Relaxed structures from a DFT study of the reaction O-H* + SiMe3(NMe2) → O-SiMe3* + HNMe2 (first ligand exchange) on hydroxylated α-Al2O3(1-102), with 4.1 terminal OH and 4.1 bridging OH per nm²

They can include metastable forms and reference structures, such as a clean host or a free molecule. Learned potentials proposed many of the starting structures, and made any amorphous part.

A slab (Al60H20O100), relaxed in r2SCAN+rVV10 with the first 65 atoms held:
180
Lattice="10.7983 0 0 0.6738 11.2722 0 0 0 30" pbc="T T F"
H 9.309 0.597 6
H 5.128 2.852 6.002
H 0.938 5.106 6
H 7.551 7.364 6.001
H 3.372 9.616 6.002
O 9.184 0.006 6.743
O 5 2.26 6.744
O 0.815 4.515 6.743
O 7.428 6.771 6.744
O 3.245 9.024 6.744
H 6.199 1.309 7.363
H 2.016 3.564 7.362
H 8.631 5.818 7.363
H 4.444 8.073 7.362
H 11.059 10.328 7.363
O 6.59 0.655 8.027
O 2.406 2.909 8.026
O 9.019 5.164 8.027
O 4.834 7.418 8.027
O 0.65 9.673 8.026
O 1.939 0.255 8.116
O 8.552 2.51 8.116
O 4.368 4.764 8.116
O 10.981 7.018 8.116
O 6.796 9.273 8.116
Al 8.48 0.653 8.254
Al 4.296 2.907 8.255
Al 10.91 5.162 8.255
Al 6.725 7.416 8.255
Al 2.541 9.671 8.255
Al 1.013 1.689 8.575
Al 7.627 3.944 8.575
Al 3.443 6.198 8.575
Al 10.056 8.452 8.575
Al 5.872 10.707 8.576
O 10.252 0.896 9.113
O 4.387 1.123 9.067
O 6.068 3.15 9.114
O 0.202 3.378 9.067
O 1.883 5.405 9.114
O 6.816 5.633 9.067
O 8.497 7.659 9.114
O 2.631 7.887 9.067
O 4.312 9.914 9.114
O 9.245 10.141 9.067
Al 2.867 0.288 9.807
Al 9.481 2.543 9.807
Al 5.297 4.797 9.807
Al 1.112 7.052 9.807
Al 7.726 9.306 9.807
Al 6.195 1.466 9.877
Al 2.01 3.721 9.877
Al 8.624 5.976 9.878
Al 4.439 8.23 9.877
Al 11.053 10.484 9.877
O 7.992 1.322 10.22
O 1.82 1.793 10.235
O 3.807 3.576 10.22
O 8.433 4.047 10.235
O 10.421 5.831 10.22
O 4.249 6.301 10.235
O 6.236 8.085 10.22
O 10.862 8.556 10.235
O 2.051 10.34 10.22
O 6.678 10.811 10.236
O 10.096 2.154 11.537
O 5.911 4.408 11.537
O 1.727 6.663 11.537
O 8.34 8.917 11.537
O 4.156 11.172 11.537
O 5.492 1.722 11.558
O 1.308 3.976 11.558
O 7.921 6.231 11.558
O 3.737 8.485 11.557
O 10.351 10.739 11.558
Al 8.587 0.924 11.901
Al 1.106 2.06 11.93
Al 4.403 3.179 11.901
Al 7.72 4.314 11.931
Al 11.017 5.433 11.901
Al 3.535 6.569 11.931
Al 6.832 7.688 11.901
Al 10.149 8.823 11.931
Al 2.647 9.942 11.901
Al 5.964 11.078 11.931
O 7.097 0.094 12.63
O 1.232 0.348 12.611
O 2.913 2.348 12.63
O 7.846 2.602 12.611
O 9.527 4.603 12.63
O 3.661 4.857 12.611
O 5.342 6.857 12.63
O 10.275 7.111 12.611
O 1.157 9.111 12.63
O 6.09 9.366 12.611
Al 3.039 0.636 13.311
Al 6.355 1.772 13.341
Al 9.653 2.89 13.311
Al 2.171 4.026 13.341
Al 5.468 5.145 13.311
Al 8.785 6.281 13.341
Al 1.284 7.399 13.311
Al 4.6 8.535 13.341
Al 7.897 9.654 13.31
Al 11.213 10.79 13.341
O 4.847 0.542 13.705
O 9.45 0.974 13.684
O 0.663 2.797 13.705
O 5.266 3.229 13.684
O 7.277 5.051 13.705
O 1.081 5.483 13.684
O 3.092 7.306 13.705
O 7.695 7.738 13.684
O 9.706 9.56 13.705
O 3.51 9.992 13.684
O 2.325 0.904 15.005
O 6.951 1.376 15.022
O 8.938 3.158 15.005
O 2.767 3.631 15.022
O 4.754 5.413 15.005
O 9.381 5.885 15.022
O 0.569 7.667 15.005
O 5.197 8.14 15.022
O 7.183 9.921 15.005
O 1.012 10.394 15.022
Al 5.462 0.152 15.436
Al 8.747 1.23 15.364
Al 1.277 2.407 15.436
Al 4.564 3.485 15.365
Al 7.89 4.661 15.436
Al 0.378 5.739 15.364
Al 3.706 6.916 15.436
Al 6.993 7.993 15.364
Al 10.319 9.17 15.436
Al 2.808 10.248 15.364
O 4.691 1.8 16.129
O 0.506 4.055 16.129
O 7.12 6.309 16.129
O 2.935 8.564 16.129
O 9.549 10.818 16.129
O 10.556 1.573 16.176
O 6.371 3.828 16.176
O 2.187 6.082 16.176
O 8.8 8.336 16.176
O 4.616 10.591 16.177
Al 3.132 1.007 16.665
Al 9.745 3.261 16.665
Al 5.561 5.516 16.665
Al 1.376 7.77 16.665
Al 7.989 10.024 16.665
Al 6.461 2.043 16.989
Al 2.277 4.298 16.987
Al 8.89 6.552 16.988
Al 4.707 8.807 16.988
Al 11.32 11.061 16.987
O 6.391 0.187 17.125
O 2.206 2.441 17.124
O 8.82 4.695 17.124
O 4.636 6.95 17.125
O 11.249 9.204 17.124
O 8.352 2.041 17.214
O 4.168 4.296 17.214
O 10.781 6.551 17.214
O 6.597 8.805 17.215
O 2.412 11.06 17.215
H 8.742 1.387 17.878
H 4.556 3.643 17.879
H 0.372 5.897 17.878
H 6.986 8.151 17.879
H 2.801 10.406 17.879
O 9.943 0.434 18.498
O 5.76 2.689 18.5
O 1.575 4.943 18.499
O 8.189 7.198 18.499
O 4.004 9.452 18.5
H 5.637 2.099 19.244
H 1.45 4.35 19.24
H 8.065 6.605 19.241
H 3.879 8.858 19.241
H 10.492 11.114 19.24

A slab (Al60C5H35NO100Si), relaxed in r2SCAN+rVV10 with the first 65 atoms held:
202
Lattice="10.7983 0 0 0.6738 11.2722 0 0 0 30" pbc="T T F"
H 9.309 0.597 6
H 5.128 2.852 6.002
H 0.938 5.106 6
H 7.551 7.364 6.001
H 3.372 9.616 6.002
O 9.184 0.006 6.743
O 5 2.26 6.744
O 0.815 4.515 6.743
O 7.428 6.771 6.744
O 3.245 9.024 6.744
H 6.199 1.309 7.363
H 2.016 3.564 7.362
H 8.631 5.818 7.363
H 4.444 8.073 7.362
H 11.059 10.328 7.363
O 6.59 0.655 8.027
O 2.406 2.909 8.026
O 9.019 5.164 8.027
O 4.834 7.418 8.027
O 0.65 9.673 8.026
O 1.939 0.255 8.116
O 8.552 2.51 8.116
O 4.368 4.764 8.116
O 10.981 7.018 8.116
O 6.796 9.273 8.116
Al 8.48 0.653 8.254
Al 4.296 2.907 8.255
Al 10.91 5.162 8.255
Al 6.725 7.416 8.255
Al 2.541 9.671 8.255
Al 1.013 1.689 8.575
Al 7.627 3.944 8.575
Al 3.443 6.198 8.575
Al 10.056 8.452 8.575
Al 5.872 10.707 8.576
O 10.252 0.896 9.113
O 4.387 1.123 9.067
O 6.068 3.15 9.114
O 0.202 3.378 9.067
O 1.883 5.405 9.114
O 6.816 5.633 9.067
O 8.497 7.659 9.114
O 2.631 7.887 9.067
O 4.312 9.914 9.114
O 9.245 10.141 9.067
Al 2.867 0.288 9.807
Al 9.481 2.543 9.807
Al 5.297 4.797 9.807
Al 1.112 7.052 9.807
Al 7.726 9.306 9.807
Al 6.195 1.466 9.877
Al 2.01 3.721 9.877
Al 8.624 5.976 9.878
Al 4.439 8.23 9.877
Al 11.053 10.484 9.877
O 7.992 1.322 10.22
O 1.82 1.793 10.235
O 3.807 3.576 10.22
O 8.433 4.047 10.235
O 10.421 5.831 10.22
O 4.249 6.301 10.235
O 6.236 8.085 10.22
O 10.862 8.556 10.235
O 2.051 10.34 10.22
O 6.678 10.811 10.236
O 10.095 2.154 11.538
O 5.911 4.408 11.538
O 1.726 6.662 11.538
O 8.341 8.916 11.538
O 4.156 11.172 11.537
O 5.493 1.722 11.557
O 1.308 3.976 11.558
O 7.922 6.23 11.558
O 3.737 8.485 11.557
O 10.35 10.739 11.558
Al 8.588 0.924 11.901
Al 1.106 2.06 11.93
Al 4.403 3.179 11.901
Al 7.72 4.314 11.93
Al 11.016 5.433 11.901
Al 3.535 6.569 11.93
Al 6.832 7.688 11.901
Al 10.149 8.823 11.931
Al 2.647 9.942 11.901
Al 5.965 11.078 11.93
O 7.098 0.094 12.631
O 1.231 0.348 12.61
O 2.913 2.349 12.63
O 7.846 2.603 12.612
O 9.526 4.603 12.631
O 3.661 4.856 12.611
O 5.342 6.857 12.628
O 10.275 7.111 12.612
O 1.157 9.111 12.63
O 6.091 9.366 12.611
Al 3.04 0.636 13.309
Al 6.356 1.771 13.341
Al 9.652 2.89 13.311
Al 2.171 4.026 13.342
Al 5.468 5.146 13.311
Al 8.784 6.281 13.341
Al 1.283 7.399 13.312
Al 4.6 8.536 13.339
Al 7.898 9.653 13.311
Al 11.214 10.789 13.341
O 4.849 0.544 13.703
O 9.451 0.974 13.685
O 0.663 2.798 13.705
O 5.266 3.229 13.685
O 7.276 5.052 13.706
O 1.081 5.483 13.686
O 3.092 7.304 13.703
O 7.695 7.738 13.686
O 9.706 9.56 13.707
O 3.509 9.992 13.681
O 2.325 0.907 14.999
O 6.952 1.376 15.024
O 8.937 3.158 15.006
O 2.768 3.634 15.025
O 4.754 5.413 15.005
O 9.379 5.885 15.023
O 0.569 7.664 15.007
O 5.197 8.137 15.017
O 7.185 9.921 15.006
O 1.012 10.394 15.022
Al 5.461 0.152 15.434
Al 8.749 1.226 15.366
Al 1.276 2.403 15.434
Al 4.565 3.484 15.364
Al 7.89 4.661 15.436
Al 0.376 5.739 15.364
Al 3.709 6.92 15.435
Al 6.988 7.995 15.364
Al 10.32 9.171 15.438
Al 2.809 10.249 15.363
O 4.69 1.801 16.13
O 0.505 4.055 16.128
O 7.12 6.311 16.132
O 2.935 8.561 16.118
O 9.55 10.818 16.133
O 10.556 1.573 16.177
O 6.371 3.828 16.179
O 2.189 6.082 16.186
O 8.799 8.336 16.182
O 4.619 10.592 16.159
Al 3.129 1.001 16.663
Al 9.745 3.261 16.663
Al 5.559 5.518 16.664
Al 1.381 7.77 16.665
Al 7.99 10.026 16.667
Al 6.46 2.043 16.987
Al 2.279 4.294 16.978
Al 8.886 6.554 16.989
Al 4.696 8.817 16.998
Al 11.335 11.06 16.99
O 6.39 0.187 17.127
O 2.206 2.438 17.122
O 8.82 4.695 17.127
O 4.636 6.954 17.123
O 11.25 9.202 17.122
O 8.353 2.042 17.218
O 4.168 4.3 17.219
O 10.779 6.549 17.215
O 6.592 8.809 17.221
O 2.422 11.051 17.209
H 8.737 1.389 17.881
H 4.556 3.644 17.881
H 0.354 5.892 17.875
H 6.973 8.153 17.882
H 2.854 10.383 17.872
O 9.962 0.43 18.506
O 5.762 2.69 18.504
O 1.576 4.896 18.516
O 8.187 7.186 18.511
O 3.965 9.486 18.471
H 5.62 2.084 19.232
H 1.389 4.224 19.174
H 8.072 6.578 19.241
H 10.528 11.107 19.249
H 3.845 8.933 19.277
H 0.903 8.447 19.436
H 4.881 6.509 19.82
H 3.159 6.191 19.953
H 0.996 6.821 20.128
C 0.913 7.882 20.374
C 4.018 6.596 20.489
H 2.514 10.78 20.637
H 5.854 8.475 20.731
N 3.812 8.001 20.833
H 10.731 8.034 20.836
H 4.215 5.975 21.376
C 5.015 8.569 21.43
Si 2.263 8.474 21.512
H 4.876 9.631 21.636
C 2.231 10.34 21.597
H 1.219 10.68 21.833
H 5.301 8.065 22.365
H 2.892 10.747 22.366
H 2.021 6.659 23.198
C 2.029 7.751 23.224
H 1.082 8.076 23.663
H 2.828 8.061 23.901

A slab (Al60C5H35NO100Si), relaxed in r2SCAN+rVV10 with the first 65 atoms held:
202
Lattice="10.7983 0 0 0.6738 11.2722 0 0 0 30" pbc="T T F"
H 9.309 0.597 6
H 5.128 2.852 6.002
H 0.938 5.106 6
H 7.551 7.364 6.001
H 3.372 9.616 6.002
O 9.184 0.006 6.743
O 5 2.26 6.744
O 0.815 4.515 6.743
O 7.428 6.771 6.744
O 3.245 9.024 6.744
H 6.199 1.309 7.363
H 2.016 3.564 7.362
H 8.631 5.818 7.363
H 4.444 8.073 7.362
H 11.059 10.328 7.363
O 6.59 0.655 8.027
O 2.406 2.909 8.026
O 9.019 5.164 8.027
O 4.834 7.418 8.027
O 0.65 9.673 8.026
O 1.939 0.255 8.116
O 8.552 2.51 8.116
O 4.368 4.764 8.116
O 10.981 7.018 8.116
O 6.796 9.273 8.116
Al 8.48 0.653 8.254
Al 4.296 2.907 8.255
Al 10.91 5.162 8.255
Al 6.725 7.416 8.255
Al 2.541 9.671 8.255
Al 1.013 1.689 8.575
Al 7.627 3.944 8.575
Al 3.443 6.198 8.575
Al 10.056 8.452 8.575
Al 5.872 10.707 8.576
O 10.252 0.896 9.113
O 4.387 1.123 9.067
O 6.068 3.15 9.114
O 0.202 3.378 9.067
O 1.883 5.405 9.114
O 6.816 5.633 9.067
O 8.497 7.659 9.114
O 2.631 7.887 9.067
O 4.312 9.914 9.114
O 9.245 10.141 9.067
Al 2.867 0.288 9.807
Al 9.481 2.543 9.807
Al 5.297 4.797 9.807
Al 1.112 7.052 9.807
Al 7.726 9.306 9.807
Al 6.195 1.466 9.877
Al 2.01 3.721 9.877
Al 8.624 5.976 9.878
Al 4.439 8.23 9.877
Al 11.053 10.484 9.877
O 7.992 1.322 10.22
O 1.82 1.793 10.235
O 3.807 3.576 10.22
O 8.433 4.047 10.235
O 10.421 5.831 10.22
O 4.249 6.301 10.235
O 6.236 8.085 10.22
O 10.862 8.556 10.235
O 2.051 10.34 10.22
O 6.678 10.811 10.236
O 10.096 2.154 11.536
O 5.91 4.408 11.538
O 1.727 6.662 11.538
O 8.339 8.917 11.538
O 4.156 11.171 11.538
O 5.492 1.721 11.558
O 1.309 3.976 11.557
O 7.921 6.231 11.558
O 3.737 8.485 11.558
O 10.35 10.739 11.557
Al 8.587 0.924 11.901
Al 1.106 2.06 11.93
Al 4.403 3.179 11.901
Al 7.719 4.315 11.93
Al 11.017 5.433 11.901
Al 3.536 6.569 11.931
Al 6.832 7.689 11.901
Al 10.148 8.823 11.93
Al 2.647 9.942 11.901
Al 5.965 11.078 11.931
O 7.097 0.093 12.631
O 1.232 0.348 12.611
O 2.914 2.348 12.632
O 7.844 2.602 12.609
O 9.526 4.603 12.629
O 3.661 4.857 12.612
O 5.342 6.858 12.632
O 10.275 7.111 12.61
O 1.157 9.111 12.628
O 6.09 9.366 12.613
Al 3.04 0.635 13.311
Al 6.356 1.772 13.342
Al 9.652 2.891 13.308
Al 2.171 4.026 13.341
Al 5.468 5.145 13.312
Al 8.784 6.281 13.34
Al 1.284 7.399 13.309
Al 4.601 8.535 13.343
Al 7.897 9.655 13.314
Al 11.213 10.79 13.34
O 4.847 0.542 13.708
O 9.449 0.975 13.681
O 0.664 2.798 13.701
O 5.266 3.229 13.686
O 7.275 5.053 13.704
O 1.082 5.482 13.684
O 3.093 7.306 13.707
O 7.695 7.739 13.686
O 9.706 9.559 13.704
O 3.511 9.992 13.685
O 2.322 0.9 15.006
O 6.952 1.377 15.022
O 8.935 3.163 14.997
O 2.767 3.63 15.025
O 4.754 5.413 15.007
O 9.379 5.887 15.021
O 0.57 7.663 15.002
O 5.197 8.143 15.027
O 7.186 9.922 15.011
O 1.012 10.389 15.018
Al 5.465 0.154 15.44
Al 8.749 1.232 15.364
Al 1.271 2.404 15.43
Al 4.566 3.483 15.367
Al 7.889 4.663 15.435
Al 0.375 5.738 15.361
Al 3.707 6.916 15.438
Al 6.997 7.997 15.368
Al 10.321 9.168 15.434
Al 2.801 10.246 15.361
O 4.689 1.8 16.132
O 0.505 4.055 16.125
O 7.119 6.311 16.129
O 2.936 8.566 16.134
O 9.551 10.818 16.125
O 10.556 1.575 16.156
O 6.371 3.829 16.18
O 2.189 6.082 16.179
O 8.802 8.336 16.181
O 4.609 10.593 16.182
Al 3.131 1.006 16.66
Al 9.74 3.259 16.656
Al 5.561 5.517 16.666
Al 1.376 7.767 16.662
Al 7.997 10.029 16.678
Al 6.474 2.044 16.995
Al 2.277 4.298 16.979
Al 8.891 6.552 16.989
Al 4.71 8.81 16.985
Al 11.296 11.054 17.003
O 6.388 0.188 17.126
O 2.2 2.437 17.125
O 8.821 4.696 17.123
O 4.636 6.951 17.129
O 11.253 9.198 17.117
O 8.358 2.041 17.21
O 4.167 4.295 17.216
O 10.783 6.547 17.214
O 6.6 8.807 17.22
O 2.398 11.07 17.238
H 8.782 1.377 17.879
H 4.557 3.639 17.879
H 0.371 5.889 17.874
H 6.983 8.15 17.883
H 2.788 10.402 17.882
O 9.813 0.388 18.461
O 5.761 2.685 18.508
O 1.574 4.926 18.5
O 8.188 7.184 18.506
O 4.021 9.449 18.51
H 5.588 2.064 19.217
H 1.403 4.302 19.206
H 8.052 6.57 19.228
H 3.892 8.828 19.227
H 10.21 0.425 19.356
H 2.244 1.885 19.465
H 10.227 3.021 19.689
H 1.079 9.632 20.207
H 2.513 10.656 20.321
C 2.369 1.993 20.547
H 2.793 2.985 20.73
C 10.333 3.11 20.774
C 1.597 10.367 20.835
H 3.103 1.26 20.891
N 0.062 0.252 21.043
H 10.676 4.124 20.999
H 9.75 10.415 21.069
H 9.331 3.01 21.198
Si 0.731 1.824 21.422
C 10.283 11.144 21.689
H 8.961 0.741 21.81
H 1.868 9.872 21.78
H 10.447 10.695 22.679
C 0.945 2.05 23.268
H 1.349 3.038 23.501
H 1.631 1.307 23.682
H 10.792 1.952 23.797

A slab (Al60C5H35NO100Si), relaxed in r2SCAN+rVV10 with the first 65 atoms held:
202
Lattice="10.7983 0 0 0.6738 11.2722 0 0 0 30" pbc="T T F"
H 9.309 0.597 6
H 5.128 2.852 6.002
H 0.938 5.106 6
H 7.551 7.364 6.001
H 3.372 9.616 6.002
O 9.184 0.006 6.743
O 5 2.26 6.744
O 0.815 4.515 6.743
O 7.428 6.771 6.744
O 3.245 9.024 6.744
H 6.199 1.309 7.363
H 2.016 3.564 7.362
H 8.631 5.818 7.363
H 4.444 8.073 7.362
H 11.059 10.328 7.363
O 6.59 0.655 8.027
O 2.406 2.909 8.026
O 9.019 5.164 8.027
O 4.834 7.418 8.027
O 0.65 9.673 8.026
O 1.938 0.255 8.116
O 8.552 2.51 8.116
O 4.368 4.764 8.116
O 10.981 7.018 8.116
O 6.796 9.273 8.116
Al 8.48 0.653 8.254
Al 4.296 2.907 8.255
Al 10.91 5.162 8.255
Al 6.725 7.416 8.255
Al 2.541 9.671 8.254
Al 1.013 1.689 8.575
Al 7.627 3.944 8.575
Al 3.443 6.198 8.575
Al 10.056 8.452 8.575
Al 5.872 10.707 8.576
O 10.252 0.896 9.113
O 4.387 1.123 9.067
O 6.068 3.15 9.114
O 0.202 3.378 9.067
O 1.883 5.405 9.114
O 6.816 5.632 9.067
O 8.497 7.659 9.114
O 2.631 7.887 9.067
O 4.312 9.914 9.114
O 9.245 10.141 9.067
Al 2.867 0.288 9.807
Al 9.481 2.543 9.807
Al 5.297 4.797 9.807
Al 1.112 7.052 9.807
Al 7.726 9.306 9.807
Al 6.195 1.466 9.877
Al 2.01 3.721 9.877
Al 8.624 5.976 9.878
Al 4.439 8.23 9.877
Al 11.053 10.484 9.877
O 7.992 1.322 10.22
O 1.82 1.793 10.235
O 3.807 3.576 10.22
O 8.433 4.047 10.235
O 10.421 5.831 10.22
O 4.249 6.301 10.235
O 6.236 8.085 10.22
O 10.862 8.556 10.235
O 2.051 10.34 10.22
O 6.678 10.811 10.236
O 10.097 2.155 11.536
O 5.911 4.408 11.537
O 1.727 6.663 11.538
O 8.339 8.917 11.537
O 4.156 11.171 11.538
O 5.492 1.721 11.558
O 1.309 3.977 11.557
O 7.921 6.231 11.558
O 3.737 8.485 11.558
O 10.35 10.739 11.557
Al 8.587 0.924 11.902
Al 1.107 2.06 11.93
Al 4.404 3.178 11.901
Al 7.719 4.314 11.93
Al 11.017 5.433 11.901
Al 3.535 6.569 11.93
Al 6.832 7.688 11.901
Al 10.148 8.824 11.93
Al 2.647 9.942 11.901
Al 5.964 11.077 11.931
O 7.097 0.093 12.631
O 1.232 0.348 12.611
O 2.914 2.348 12.63
O 7.845 2.602 12.609
O 9.527 4.604 12.629
O 3.661 4.857 12.611
O 5.342 6.858 12.631
O 10.275 7.111 12.611
O 1.157 9.111 12.629
O 6.09 9.366 12.613
Al 3.04 0.636 13.311
Al 6.356 1.771 13.342
Al 9.654 2.89 13.308
Al 2.171 4.026 13.34
Al 5.467 5.145 13.311
Al 8.784 6.281 13.341
Al 1.282 7.401 13.311
Al 4.599 8.535 13.342
Al 7.897 9.654 13.314
Al 11.214 10.79 13.34
O 4.848 0.541 13.707
O 9.449 0.974 13.681
O 0.665 2.798 13.701
O 5.266 3.228 13.685
O 7.276 5.051 13.704
O 1.082 5.484 13.685
O 3.091 7.306 13.706
O 7.696 7.738 13.686
O 9.705 9.559 13.705
O 3.51 9.992 13.685
O 2.326 0.903 15.005
O 6.952 1.375 15.022
O 8.94 3.162 14.996
O 2.768 3.63 15.022
O 4.753 5.412 15.005
O 9.381 5.889 15.024
O 0.569 7.669 15.006
O 5.195 8.14 15.024
O 7.183 9.919 15.01
O 1.012 10.39 15.018
Al 5.461 0.154 15.44
Al 8.749 1.231 15.364
Al 1.277 2.407 15.432
Al 4.564 3.48 15.365
Al 7.889 4.656 15.432
Al 0.38 5.737 15.364
Al 3.705 6.915 15.436
Al 6.991 7.994 15.364
Al 10.321 9.176 15.436
Al 2.804 10.249 15.364
O 4.691 1.799 16.132
O 0.506 4.055 16.13
O 7.117 6.308 16.122
O 2.934 8.565 16.131
O 9.548 10.815 16.124
O 10.561 1.573 16.153
O 6.371 3.826 16.177
O 2.187 6.082 16.177
O 8.802 8.336 16.189
O 4.614 10.59 16.181
Al 3.131 1.007 16.666
Al 9.743 3.255 16.661
Al 5.56 5.515 16.662
Al 1.376 7.771 16.663
Al 7.993 10.025 16.672
Al 6.481 2.042 16.99
Al 2.276 4.297 16.988
Al 8.892 6.544 16.974
Al 4.702 8.808 16.99
Al 11.312 11.075 16.999
O 6.389 0.185 17.127
O 2.206 2.441 17.126
O 8.819 4.691 17.118
O 4.636 6.95 17.126
O 11.25 9.21 17.126
O 8.365 2.034 17.203
O 4.169 4.295 17.217
O 10.781 6.552 17.214
O 6.595 8.803 17.223
O 2.408 11.063 17.22
H 8.821 1.368 17.866
H 4.559 3.64 17.877
H 0.371 5.903 17.883
H 6.97 8.137 17.876
H 2.8 10.404 17.879
O 9.918 0.502 18.464
O 5.773 2.682 18.506
O 1.578 4.945 18.502
O 8.177 7.137 18.506
O 3.999 9.454 18.505
H 5.609 2.064 19.22
H 1.443 4.348 19.238
H 7.995 6.472 19.172
H 3.842 8.855 19.236
H 11.11 8.374 19.315
H 10.376 11.266 19.279
H 7.979 10.663 19.577
H 8.736 9.055 19.691
C 8.49 9.959 20.251
C 11.127 8.076 20.367
H 1.943 10.947 20.352
H 10.311 7.365 20.514
H 1.266 7.548 20.565
H 8.238 1.261 20.781
N 9.692 10.581 20.792
H 7.764 9.686 21.032
Si 10.98 9.584 21.447
C 1.757 10.588 21.367
C 8.706 0.556 21.478
H 2.61 9.974 21.668
H 9.617 1.023 21.856
H 1.065 0.184 22.03
H 8.016 0.408 22.322
C 10.63 9.103 23.223
H 9.7 8.533 23.302
H 0.633 8.48 23.627
H 10.539 9.98 23.868

A slab (Al60C3H28O100Si), relaxed in r2SCAN+rVV10 with the first 65 atoms held:
192
Lattice="10.7983 0 0 0.6738 11.2722 0 0 0 30" pbc="T T F"
H 9.309 0.597 6
H 5.128 2.852 6.002
H 0.938 5.106 6
H 7.551 7.364 6.001
H 3.372 9.616 6.002
O 9.184 0.006 6.743
O 5 2.26 6.744
O 0.815 4.515 6.743
O 7.428 6.771 6.744
O 3.245 9.024 6.744
H 6.199 1.309 7.363
H 2.016 3.564 7.362
H 8.631 5.818 7.363
H 4.444 8.073 7.362
H 11.059 10.328 7.363
O 6.59 0.655 8.027
O 2.406 2.909 8.026
O 9.019 5.164 8.027
O 4.834 7.418 8.027
O 0.65 9.673 8.026
O 1.939 0.255 8.116
O 8.552 2.51 8.116
O 4.368 4.764 8.116
O 10.981 7.018 8.116
O 6.796 9.273 8.116
Al 8.48 0.653 8.254
Al 4.296 2.907 8.255
Al 10.91 5.162 8.255
Al 6.725 7.416 8.255
Al 2.541 9.671 8.255
Al 1.013 1.689 8.575
Al 7.627 3.944 8.575
Al 3.443 6.198 8.575
Al 10.056 8.452 8.575
Al 5.872 10.707 8.576
O 10.252 0.896 9.113
O 4.387 1.123 9.067
O 6.068 3.15 9.114
O 0.202 3.378 9.067
O 1.883 5.405 9.114
O 6.816 5.633 9.067
O 8.497 7.659 9.114
O 2.631 7.887 9.067
O 4.312 9.914 9.114
O 9.245 10.141 9.067
Al 2.867 0.288 9.807
Al 9.481 2.543 9.807
Al 5.297 4.797 9.807
Al 1.112 7.052 9.807
Al 7.726 9.306 9.807
Al 6.195 1.466 9.877
Al 2.01 3.721 9.877
Al 8.624 5.976 9.878
Al 4.439 8.23 9.877
Al 11.053 10.484 9.877
O 7.992 1.322 10.22
O 1.82 1.793 10.235
O 3.807 3.576 10.22
O 8.433 4.047 10.235
O 10.421 5.831 10.22
O 4.249 6.301 10.235
O 6.236 8.085 10.22
O 10.862 8.556 10.235
O 2.051 10.34 10.22
O 6.678 10.811 10.236
O 10.096 2.153 11.537
O 5.911 4.408 11.537
O 1.727 6.664 11.538
O 8.34 8.917 11.539
O 4.156 11.171 11.538
O 5.493 1.721 11.558
O 1.308 3.977 11.557
O 7.921 6.231 11.558
O 3.737 8.485 11.558
O 10.35 10.738 11.558
Al 8.587 0.923 11.9
Al 1.107 2.059 11.93
Al 4.403 3.179 11.9
Al 7.719 4.314 11.93
Al 11.017 5.434 11.9
Al 3.535 6.57 11.93
Al 6.832 7.689 11.902
Al 10.148 8.823 11.931
Al 2.647 9.942 11.901
Al 5.965 11.077 11.931
O 7.097 0.093 12.632
O 1.232 0.347 12.611
O 2.914 2.348 12.63
O 7.845 2.601 12.609
O 9.527 4.603 12.629
O 3.661 4.857 12.611
O 5.342 6.858 12.63
O 10.274 7.112 12.611
O 1.157 9.112 12.632
O 6.091 9.366 12.615
Al 3.04 0.636 13.311
Al 6.355 1.771 13.34
Al 9.653 2.89 13.306
Al 2.171 4.027 13.339
Al 5.467 5.145 13.31
Al 8.784 6.281 13.34
Al 1.283 7.4 13.311
Al 4.6 8.535 13.343
Al 7.897 9.654 13.317
Al 11.214 10.788 13.342
O 4.848 0.541 13.706
O 9.45 0.972 13.682
O 0.664 2.798 13.701
O 5.266 3.229 13.684
O 7.276 5.05 13.702
O 1.081 5.484 13.683
O 3.092 7.306 13.705
O 7.696 7.739 13.687
O 9.705 9.561 13.711
O 3.51 9.992 13.685
O 2.326 0.904 15.004
O 6.951 1.375 15.021
O 8.937 3.158 14.997
O 2.767 3.631 15.02
O 4.753 5.412 15.005
O 9.381 5.886 15.022
O 0.568 7.667 15.005
O 5.196 8.14 15.023
O 7.189 9.919 15.017
O 1.01 10.397 15.025
Al 5.464 0.149 15.437
Al 8.746 1.227 15.359
Al 1.279 2.407 15.43
Al 4.562 3.485 15.363
Al 7.888 4.657 15.431
Al 0.379 5.74 15.362
Al 3.707 6.917 15.436
Al 6.993 7.996 15.368
Al 10.315 9.17 15.443
Al 2.808 10.248 15.365
O 4.689 1.803 16.129
O 0.508 4.057 16.124
O 7.118 6.307 16.12
O 2.934 8.564 16.13
O 9.548 10.821 16.145
O 10.557 1.577 16.16
O 6.369 3.826 16.175
O 2.186 6.083 16.176
O 8.799 8.334 16.192
O 4.615 10.59 16.177
Al 3.131 1.007 16.665
Al 9.75 3.26 16.651
Al 5.561 5.517 16.665
Al 1.375 7.769 16.664
Al 7.989 10.022 16.696
Al 6.458 2.045 16.985
Al 2.275 4.299 16.987
Al 8.888 6.54 16.982
Al 4.702 8.808 16.993
Al 11.324 11.067 16.983
O 6.383 0.192 17.123
O 2.205 2.442 17.124
O 8.82 4.687 17.116
O 4.634 6.95 17.125
O 11.25 9.204 17.123
O 8.354 2.044 17.205
O 4.166 4.298 17.215
O 10.779 6.55 17.216
O 6.591 8.802 17.226
O 2.413 11.062 17.216
H 8.757 1.392 17.852
H 4.553 3.646 17.879
H 0.371 5.896 17.879
H 6.965 8.141 17.888
H 2.804 10.406 17.881
O 9.977 0.418 18.505
O 5.769 2.687 18.505
O 1.571 4.945 18.498
O 8.163 7.133 18.499
O 3.996 9.462 18.499
H 5.631 2.088 19.239
H 1.451 4.359 19.245
H 8.046 6.52 19.225
H 3.844 8.882 19.247
H 8.873 9.228 19.203
H 7.919 10.721 19.465
H 1.002 9.106 19.883
C 8.733 10.1 19.855
Si 10.322 11.075 19.984
C 0.92 9.969 20.549
H 1.874 10.502 20.534
H 8.634 1.908 20.804
H 8.394 9.696 20.812
C 9.425 1.239 21.157
H 10.344 1.827 21.233
H 0.759 9.598 21.565
H 9.156 0.911 22.163
